Relaxed point defects in Sc3Mo2Ge3 (P63/mcm)

Each is one defect in a periodic cell, named by the atoms that it adds and removes. Nearby atoms may have rearranged, and its site needn't be the most stable one. Unless it was free, the lattice is the bulk crystal's, which may come from another functional.

One Sc vacancy (Ge18Mo12Sc17, net moment 1.2 μB), relaxed in r2SCAN:
47
Lattice="7.7919 0 -5.337 -3.8959 6.748 -5.337 3.8959 6.748 5.337" pbc="T T T"
Ge 6.271 2.641 -6.668
Sc 4.908 5.031 -6.667
Sc 4.908 8.465 -6.667
Ge 6.271 10.855 -6.668
Ge -0.843 6.748 -6.63
Sc 1.88 6.748 -6.645
Mo 3.9 2.254 -5.332
Mo 7.802 4.478 -5.315
Mo 7.802 9.018 -5.315
Mo 3.9 11.242 -5.332
Sc 6.781 1.744 -4
Ge 1.519 2.641 -3.999
Ge 5.409 4.116 -4.003
Sc 2.878 5.049 -4.002
Ge 0.684 6.748 -3.995
Sc 5.881 6.748 -4.011
Ge 8.625 6.748 -4.023
Sc 2.878 8.447 -4.002
Ge 5.409 9.38 -4.003
Ge 1.519 10.855 -3.999
Sc 6.781 11.752 -4
Mo 3.898 2.251 -2.677
Mo 0.008 4.482 -2.661
Mo 7.802 4.482 -2.676
Mo 0.008 9.014 -2.661
Mo 7.802 9.014 -2.676
Mo 3.898 11.245 -2.677
Sc 1.009 1.716 -1.334
Ge 6.271 2.639 -1.329
Ge 2.367 4.102 -1.335
Sc 4.889 5.026 -1.331
Ge -0.821 6.748 -1.35
Sc 1.918 6.748 -1.345
Ge 6.939 6.748 -1.343
Sc 9.662 6.748 -1.343
Sc 4.889 8.47 -1.331
Ge 2.367 9.394 -1.335
Ge 6.271 10.857 -1.329
Sc 1.009 11.779 -1.334
Mo 3.903 2.261 -0.003
Mo 3.903 11.234 -0.003
Ge 1.569 2.528 1.337
Sc 2.882 5.012 1.334
Sc 5.881 6.748 1.342
Ge 8.633 6.748 1.349
Sc 2.882 8.483 1.334
Ge 1.569 10.968 1.337

One Mo vacancy (Ge18Mo11Sc18), relaxed in r2SCAN:
47
Lattice="7.7919 0 -5.337 -3.8959 6.748 -5.337 3.8959 6.748 5.337" pbc="T T T"
Ge 6.259 2.684 -6.715
Sc 4.891 5.029 -6.694
Sc 1.91 6.745 -6.681
Ge -0.841 6.75 -6.664
Ge 6.267 10.846 -6.66
Sc 4.898 8.432 -6.65
Mo 3.917 2.261 -5.337
Mo 0 4.499 -5.31
Sc 6.8 1.721 -3.98
Ge 1.533 2.646 -4.014
Ge 5.454 4.078 -3.959
Sc 2.939 5.038 -4.024
Sc 5.882 6.746 -3.98
Ge 8.597 6.733 -3.959
Sc -1.936 6.774 -4.024
Ge 0.838 6.753 -4.014
Sc 2.905 8.469 -3.993
Ge 5.426 9.393 -4.01
Ge 1.526 10.849 -4.01
Sc 6.796 11.777 -3.993
Mo 3.896 2.261 -2.669
Mo 0 4.499 -2.665
Mo 7.792 4.499 -2.672
Mo -0.01 8.991 -2.669
Mo 7.802 8.991 -2.669
Mo 3.896 11.247 -2.669
Sc 0.991 1.721 -1.357
Ge 2.338 4.078 -1.378
Ge -0.805 6.733 -1.378
Sc 1.91 6.746 -1.357
Ge 6.259 2.646 -1.323
Sc 4.853 5.038 -1.313
Ge 6.954 6.753 -1.323
Sc 9.728 6.774 -1.313
Sc 4.887 8.469 -1.344
Ge 2.366 9.393 -1.327
Ge 6.266 10.849 -1.327
Sc 0.996 11.777 -1.344
Mo 3.875 2.261 0
Mo 7.792 4.499 -0.027
Mo 0 8.973 0
Sc 5.882 6.745 1.344
Ge 8.632 6.75 1.327
Sc 2.894 8.432 1.313
Ge 1.525 10.846 1.323
Ge 1.533 2.684 1.378
Sc 2.901 5.029 1.357

One Ge vacancy (Ge17Mo12Sc18, net moment 1.1 μB), relaxed in r2SCAN:
47
Lattice="7.7919 0 -5.337 -3.8959 6.748 -5.337 3.8959 6.748 5.337" pbc="T T T"
Ge 6.257 2.633 -6.663
Sc 4.895 5.029 -6.673
Ge -0.823 6.748 -6.681
Sc 1.848 6.748 -6.653
Sc 4.895 8.467 -6.673
Ge 6.257 10.863 -6.663
Mo 7.779 4.47 -5.317
Mo 7.779 9.026 -5.317
Sc 6.792 1.732 -4.003
Ge 1.52 2.615 -4.004
Ge 5.382 4.106 -4.003
Sc 2.813 5.031 -4.005
Sc -1.345 6.748 -3.996
Sc 5.849 6.748 -4.016
Ge 8.611 6.748 -4.016
Sc 2.813 8.465 -4.005
Ge 5.382 9.39 -4.003
Ge 1.52 10.881 -4.004
Sc 6.792 11.764 -4.003
Mo 3.883 2.263 -2.676
Mo 0.014 4.414 -2.665
Mo 7.787 4.493 -2.67
Mo 7.787 9.003 -2.67
Mo 0.014 9.082 -2.665
Mo 3.883 11.233 -2.676
Ge 6.263 2.631 -1.351
Ge 6.263 10.864 -1.351
Sc 1.006 1.719 -1.33
Ge 2.351 4.114 -1.325
Sc 4.866 5.025 -1.338
Ge -0.817 6.748 -1.309
Sc 1.864 6.748 -1.344
Ge 6.914 6.748 -1.349
Sc 9.641 6.748 -1.345
Sc 4.866 8.471 -1.338
Ge 2.351 9.382 -1.325
Sc 1.006 11.777 -1.33
Mo 3.92 2.323 -0.002
Mo 7.779 4.5 -0.006
Mo 7.779 8.996 -0.006
Mo 3.92 11.173 -0.002
Ge 1.547 2.58 1.334
Sc 2.875 5.025 1.337
Sc 5.906 6.748 1.34
Ge 8.647 6.748 1.338
Sc 2.875 8.471 1.337
Ge 1.547 10.916 1.334
